Relaxed crystal structures

BaSnMoO6 (P42/mmc), relaxed in r2SCAN:
{"group": "P4_2/mmc", "cell": {"a": 5.618, "c": 8.014}, "sites": [["Ba", "2e", 0, 0, 0.25], ["Sn", "2c", 0, 0.5, 0], ["Mo", "2d", 0, 0.5, 0.5], ["O", "4i", 0, 0.5, 0.2606], ["O", "8q", 0.2512, 0.2335, 0]]}

BaSnMoO6 (P312), relaxed in r2SCAN:
{"group": "P312", "cell": {"a": 5.377, "c": 5.639}, "sites": [["Ba", "1a", 0, 0, 0], ["Sn", "1d", "1/3", "2/3", 0.5], ["Mo", "1f", "2/3", "1/3", 0.5], ["O", "6l", 0.4045, 0.0184, 0.3028]]}

BaSnMoO6 (P-1), relaxed in r2SCAN:
{"group": "P-1", "cell": {"a": 9.137, "b": 5.535, "c": 5.386, "alpha": 85.46, "beta": 93.63, "gamma": 100.33}, "sites": [["Ba", "2i", 0.3415, -0.0845, 0.2106], ["Sn", "2i", 0.0009, 0.1473, 0.2441], ["Mo", "2i", 0.2658, 0.4613, 0.7316], ["O", "2i", 0.1286, 0.1435, 0.946], ["O", "2i", 0.1052, 0.8829, 0.4397], ["O", "2i", 0.1977, 0.3878, 0.4237], ["O", "2i", 0.1396, 0.6131, 0.9075], ["O", "2i", 0.3937, 0.7403, 0.6811], ["O", "2i", 0.4007, 0.2812, 0.8422]]}

Ba2SnMo2O10 (P-1), no spin, relaxed in r2SCAN:
{"group": "P-1", "cell": {"a": 16.223, "b": 5.574, "c": 5.78, "alpha": 87.05, "beta": 84.32, "gamma": 91.92}, "sites": [["Ba", "2i", 0.2005, 0.2146, 0.0902], ["Ba", "2i", 0.4036, 0.2367, 0.5299], ["Sn", "2i", -0.0232, 0.0441, 0.251], ["Mo", "2i", 0.2089, 0.7075, 0.5601], ["Mo", "2i", 0.4012, 0.7376, 0.0273], ["O", "2i", 0.0435, 0.2119, 0.9672], ["O", "2i", 0.077, 1.0741, 0.4312], ["O", "2i", 0.1593, 0.597, 0.3346], ["O", "2i", 0.1333, 0.7901, 0.7959], ["O", "2i", 0.2712, 0.9601, 0.4455], ["O", "2i", 0.2668, 0.4795, 0.6825], ["O", "2i", 0.3368, 0.9612, 0.9235], ["O", "2i", 0.3406, 0.4929, 0.1696], ["O", "2i", 0.4617, 0.8628, 0.2341], ["O", "2i", 0.4609, 0.6313, 0.7821]]}

BaSnMoO6 (Pc), relaxed in r2SCAN:
{"group": "Pc", "cell": {"a": 5.406, "b": 35.369, "c": 5.753, "beta": 90.6}, "sites": [["Sn", "2a", 0.2566, 0.0328, 0.68], ["Sn", "2a", 0.7559, 0.0325, 0.3712], ["Sn", "2a", 0.25, 0.0971, 0.17], ["Sn", "2a", 0.7459, 0.0985, 0.8788], ["O", "2a", 0.4269, 0.0022, 0.4153], ["O", "2a", 0.9271, 0.0022, 0.6361], ["O", "2a", 0.5838, 0.0639, 0.6358], ["O", "2a", 0.0849, 0.0637, 0.4127], ["O", "2a", 0.0765, 0.0673, 0.9013], ["O", "2a", 0.5802, 0.0676, 0.1474], ["O", "2a", 0.9375, 0.1279, 0.1238], ["O", "2a", 0.4314, 0.1278, 0.9205], ["O", "2a", 0.3774, 0.1464, 0.38], ["O", "2a", 0.8549, 0.1432, 0.6306], ["Mo", "2a", 0.6388, 0.173, 0.4753], ["Ba", "2a", 0.1496, 0.1855, -0.0479], ["O", "2a", 0.5375, 0.2063, 0.6824], ["O", "2a", 0.7574, 0.2015, 0.2508], ["O", "2a", 0.0275, 0.2471, 0.6858], ["O", "2a", 0.2651, 0.2467, 0.228], ["Mo", "2a", 0.1506, 0.2746, 0.4583], ["Ba", "2a", 0.6508, 0.2715, -0.0379], ["O", "2a", 0.3945, 0.3017, 0.5811], ["O", "2a", 0.911, 0.3027, 0.3364], ["Mo", "2a", 0.15, 0.3633, -0.0393], ["Ba", "2a", 0.6498, 0.3643, 0.4609], ["O", "2a", 0.3897, 0.335, 0.0797], ["O", "2a", 0.9112, 0.335, 0.8402], ["O", "2a", 0.0295, 0.3912, 0.1893], ["O", "2a", 0.2702, 0.3913, 0.7322], ["Mo", "2a", 0.6497, 0.4544, -0.0393], ["Ba", "2a", 0.1497, 0.4544, 0.4607], ["O", "2a", 0.5287, 0.4268, 0.1902], ["O", "2a", 0.7709, 0.4268, 0.7313], ["O", "2a", 0.8889, 0.4827, 0.0802], ["O", "2a", 0.4104, 0.4827, 0.8413]]}

BaSnMoO6 (P-1), relaxed in r2SCAN:
{"group": "P-1", "cell": {"a": 36.853, "b": 5.172, "c": 5.657, "alpha": 90.95, "beta": 88.05, "gamma": 91.4}, "sites": [["Sn", "2i", 0.0352, -0.002, 0.153], ["Sn", "2i", 0.035, 0.5107, 0.6535], ["Sn", "2i", 0.1037, 0.0364, 0.4785], ["Sn", "2i", 0.1034, 0.497, 0.9756], ["O", "2i", 0.0152, 0.6794, 0.3554], ["O", "2i", 0.0147, 0.8235, 0.8553], ["O", "2i", 0.0536, 0.3214, 0.947], ["O", "2i", 0.0535, 0.19, 0.4504], ["O", "2i", 0.0856, 0.6981, 0.6755], ["O", "2i", 0.0859, 0.8265, 0.1732], ["O", "2i", 0.1242, 0.3183, 0.2504], ["O", "2i", 0.1266, 0.216, 0.7524], ["O", "2i", 0.1598, 0.6554, 0.896], ["O", "2i", 0.1552, 0.8425, 0.4067], ["Mo", "2i", 0.1828, 0.6851, 0.6105], ["Ba", "2i", 0.1838, 0.1636, 0.0613], ["O", "2i", 0.2182, -0.0995, 0.6761], ["O", "2i", 0.2033, 0.4076, 0.4902], ["O", "2i", 0.248, -0.0588, 0.1776], ["O", "2i", 0.2477, 0.4413, 0.9513], ["Mo", "2i", 0.2757, 0.7036, 0.0433], ["Ba", "2i", 0.2746, 0.2181, 0.5436], ["O", "2i", 0.304, 0.5929, 0.2646], ["O", "2i", 0.3004, 0.8248, 0.7928], ["O", "2i", 0.3374, 0.1011, 0.2645], ["O", "2i", 0.3378, 0.3335, 0.7933], ["Mo", "2i", 0.3644, 0.2277, 0.0269], ["Ba", "2i", 0.3647, 0.7298, 0.5291], ["O", "2i", 0.3917, 0.4835, 0.1382], ["O", "2i", 0.3927, 0.9855, 0.9067], ["O", "2i", 0.4275, 0.4888, 0.6311], ["O", "2i", 0.4274, 0.99, 0.3988], ["Mo", "2i", 0.4552, 0.2432, 0.5101], ["Ba", "2i", 0.4551, 0.742, 0.0103], ["O", "2i", 0.4818, 0.1308, 0.7401], ["O", "2i", 0.4821, 0.3636, 0.2694]]}

BaSnMoO6 (P21/m), relaxed in r2SCAN:
{"group": "P2_1/m", "cell": {"a": 8.825, "b": 6.107, "c": 5.951, "beta": 97.86}, "sites": [["Ba", "2e", 0.3094, 0.25, 0.5173], ["Sn", "2a", 0, 0, 0], ["Mo", "2e", 0.3169, 0.75, 0.898], ["O", "4f", 0.2072, 0.5, 0.8377], ["O", "2e", 0.4408, 0.75, 0.1514], ["O", "2e", 0.4315, 0.75, 0.6793], ["O", "2e", 0.1144, 0.75, 0.1736], ["O", "2e", 0.0906, 0.25, 0.201]]}

BaSnMoO6 (Pna21), relaxed in r2SCAN:
{"group": "Pna2_1", "cell": {"a": 10.889, "b": 5.924, "c": 7.781}, "sites": [["Ba", "4a", 0.0323, 0.534, 0.25], ["Sn", "4a", 0.1433, 0.0382, 0.9974], ["Mo", "4a", 0.1459, 0.0449, 0.4998], ["O", "4a", 0.9735, 0.1987, 0.0279], ["O", "4a", 0.9813, 0.211, 0.473], ["O", "4a", 0.2216, 0.353, 0.0348], ["O", "4a", 0.207, 0.34, 0.462], ["O", "4a", 0.1511, 0.9889, 0.2617], ["O", "4a", 0.1431, 0.1129, 0.7382]]}

BaSnMoO6 (C2/m), relaxed in r2SCAN:
{"group": "C2/m", "cell": {"a": 12.329, "b": 6.102, "c": 9.669, "beta": 98.01}, "sites": [["Ba", "4i", 0.3398, 0, 0.3538], ["Sn", "4e", 0.25, 0.25, 0], ["Mo", "4i", 0.1687, 0.5, 0.2742], ["O", "8j", 0.1616, 0.2429, 0.1837], ["O", "4i", 0.2786, 0.5, 0.4132], ["O", "4i", 0.0569, 0.5, 0.3703], ["O", "4i", 0.3219, 0.5, 0.1175], ["O", "4i", 0.3417, 0, 0.0941]]}

BaSnMoO6 (Pc), relaxed in r2SCAN:
{"group": "Pc", "cell": {"a": 5.441, "b": 17.803, "c": 5.779, "beta": 90.64}, "sites": [["Sn", "2a", 0.25, 0.0621, 0.17], ["Sn", "2a", 0.7451, 0.0655, 0.8878], ["O", "2a", 0.0765, 0.0007, 0.9077], ["O", "2a", 0.5789, 0.0008, 0.148], ["O", "2a", 0.9394, 0.1237, 0.123], ["O", "2a", 0.4321, 0.124, 0.9304], ["O", "2a", 0.375, 0.1593, 0.3876], ["O", "2a", 0.8488, 0.1547, 0.6368], ["Mo", "2a", 0.6317, 0.2134, 0.4837], ["Ba", "2a", 0.1461, 0.2388, 0.96], ["O", "2a", 0.5289, 0.2794, 0.6891], ["O", "2a", 0.7496, 0.269, 0.2582], ["O", "2a", 0.0205, 0.3601, 0.692], ["O", "2a", 0.2572, 0.3597, 0.2391], ["Mo", "2a", 0.1438, 0.4155, 0.4678], ["Ba", "2a", 0.6449, 0.4065, 0.9725], ["O", "2a", 0.3869, 0.469, 0.5915], ["O", "2a", 0.9061, 0.4712, 0.3447]]}

BaSnMoO6 (P-1), no spin, relaxed in r2SCAN:
{"group": "P-1", "cell": {"a": 18.739, "b": 5.177, "c": 5.628, "alpha": 90.92, "beta": 79.97, "gamma": 92.62}, "sites": [["Sn", "2i", 0.0669, 0.0351, 0.1402], ["Sn", "2i", 0.0666, 0.4888, 0.6373], ["O", "2i", 0.0342, 0.6946, 0.3516], ["O", "2i", 0.035, 0.8187, 0.847], ["O", "2i", 0.1082, 0.3178, 0.8953], ["O", "2i", 0.1127, 0.2143, 0.3947], ["O", "2i", 0.1802, 0.6574, 0.5064], ["O", "2i", 0.1712, 0.8504, 0.0217], ["Mo", "2i", 0.2263, 0.6949, 0.1992], ["Ba", "2i", 0.2283, 0.1732, 0.6493], ["O", "2i", 0.2973, 0.9138, 0.234], ["O", "2i", 0.2666, 0.4193, 0.0594], ["O", "2i", 0.3556, 0.9563, 0.7066], ["O", "2i", 0.3573, 0.4569, 0.4815], ["Mo", "2i", 0.4121, 0.7261, 0.5472], ["Ba", "2i", 0.4095, 0.2395, 0.0463], ["O", "2i", 0.4688, 0.6276, 0.7468], ["O", "2i", 0.4618, 0.8564, 0.2752]]}

BaSnMoO6 (P-1), relaxed in r2SCAN:
{"group": "P-1", "cell": {"a": 36.804, "b": 5.088, "c": 5.742, "alpha": 91.02, "beta": 84.74, "gamma": 92.5}, "sites": [["Sn", "2i", 0.0347, 1.0088, 0.8071], ["Sn", "2i", 0.0347, 0.5178, 0.3077], ["Sn", "2i", 0.1035, 0.0506, 0.1141], ["Sn", "2i", 0.1034, 0.5107, 0.6183], ["O", "2i", 0.0116, 0.7238, 0.6028], ["O", "2i", 0.0117, 0.7821, 0.1021], ["O", "2i", 0.0569, 0.289, 0.5723], ["O", "2i", 0.0561, 0.2402, 0.0797], ["O", "2i", 0.083, 0.7396, 0.3421], ["O", "2i", 0.0823, 0.8114, 0.8393], ["O", "2i", 0.125, 0.2921, 0.8517], ["O", "2i", 0.1301, 0.2891, 0.3384], ["O", "2i", 0.157, 0.6737, 0.5396], ["O", "2i", 0.151, 0.8158, 0.0386], ["Mo", "2i", 0.1758, 0.6316, 0.2289], ["Ba", "2i", 0.1851, 0.1351, 0.6708], ["O", "2i", 0.2132, 0.8461, 0.2721], ["O", "2i", 0.1994, 0.3638, 0.099], ["O", "2i", 0.2472, 0.9049, 0.7669], ["O", "2i", 0.2485, 0.4033, 0.5376], ["Mo", "2i", 0.276, 0.6726, 0.626], ["Ba", "2i", 0.272, 0.1805, 0.1265], ["O", "2i", 0.3032, 0.563, 0.8407], ["O", "2i", 0.3006, 0.8073, 0.3724], ["O", "2i", 0.3362, 0.0755, 0.8236], ["O", "2i", 0.3362, 0.3184, 0.3602], ["Mo", "2i", 0.363, 0.2089, 0.5783], ["Ba", "2i", 0.3642, 0.7099, 0.0789], ["O", "2i", 0.391, 0.4685, 0.6799], ["O", "2i", 0.3915, 0.9689, 0.4451], ["O", "2i", 0.4273, 0.4799, 0.159], ["O", "2i", 0.4272, 0.9778, 0.9246], ["Mo", "2i", 0.4553, 0.2368, 0.0261], ["Ba", "2i", 0.4546, 0.736, 0.5266], ["O", "2i", 0.4819, 0.1253, 0.2435], ["O", "2i", 0.482, 0.364, 0.7781]]}

BaSnMoO6 (P-1), relaxed in r2SCAN:
{"group": "P-1", "cell": {"a": 5.241, "b": 7.459, "c": 22.078, "alpha": 83.35, "beta": 84.68, "gamma": 73.05}, "sites": [["Ba", "2i", 0.0846, 0.0192, 0.2821], ["Ba", "2i", 0.3399, 0.7851, 0.0328], ["Ba", "2i", 0.4174, 0.4744, 0.2064], ["Sn", "2i", 0.1277, 0.8048, 0.5462], ["Sn", "2i", 0.2701, 0.5224, 0.4092], ["Sn", "2i", 0.3477, 0.1641, 0.5473], ["Mo", "2i", 0.0254, 0.3377, 0.0886], ["Mo", "2i", 0.2192, 0.4357, 0.681], ["Mo", "2i", 0.2749, 0.0777, 0.8458], ["O", "2i", 0.0183, 0.8223, 0.1948], ["O", "2i", 0.0139, 0.3696, 0.3946], ["O", "2i", 0.0252, 0.6833, 0.3403], ["O", "2i", 0.0231, 0.5904, 0.7333], ["O", "2i", 0.0338, 0.6831, 0.4728], ["O", "2i", 0.0865, 0.7496, 0.8392], ["O", "2i", 0.1819, 0.9964, 0.9208], ["O", "2i", 0.186, 0.5068, 0.102], ["O", "2i", 0.2075, 0.9734, 0.6023], ["O", "2i", 0.2532, 0.1618, 0.0471], ["O", "2i", 0.2505, 0.5511, 0.956], ["O", "2i", 0.2569, 0.0073, 0.4773], ["O", "2i", 0.4192, 0.2552, 0.859], ["O", "2i", 0.4251, 0.256, 0.7277], ["O", "2i", 0.4557, 0.5853, 0.66], ["O", "2i", 0.4709, 0.3078, 0.6032], ["O", "2i", 0.4775, 0.3285, 0.4726], ["O", "2i", 0.4911, 0.0952, 0.1967]]}
